Relaxed surfaces of Ba6Tc5O18 (R-3m)

Miller indices refer to the conventional cell with roughly a = 5.7 Å, c = 41.5 Å. A slab's termination, or an adsorbate's site, needn't be the most stable one. Unless it was free, the lattice is the bulk crystal's, which may come from another functional.

A (0001) slab (6 Ba, 18 O and 5 Tc atoms, net moment 0.1 μB), relaxed in PBEsol:
29
Lattice="5.6348 0 0 -2.8174 4.8798 0 0 0 27.7391" pbc="T T F"
Ba 0 0 8.095
O 2.817 0.082 8.245
O 1.48 2.399 8.245
O 4.155 2.399 8.245
Tc 2.817 1.627 9.194
Ba 0 3.253 10.326
O 1.391 0.803 10.436
O 4.244 0.803 10.436
O 2.817 3.274 10.436
Tc 0 0 11.591
O 0 1.631 12.733
Ba 2.817 1.627 12.693
O -1.405 4.064 12.733
O 1.405 4.064 12.733
Tc 0 3.253 13.87
Ba 0 0 15.047
O -1.405 2.442 15.006
O 1.405 2.442 15.006
O 0 4.875 15.006
Tc 2.817 1.627 16.148
O 1.427 0.824 17.303
O 4.208 0.824 17.303
O 2.817 3.232 17.303
Ba 0 3.253 17.413
Tc 0 0 18.545
O 0 1.544 19.494
O -1.48 4.108 19.494
O 1.48 4.108 19.494
Ba 2.817 1.627 19.644
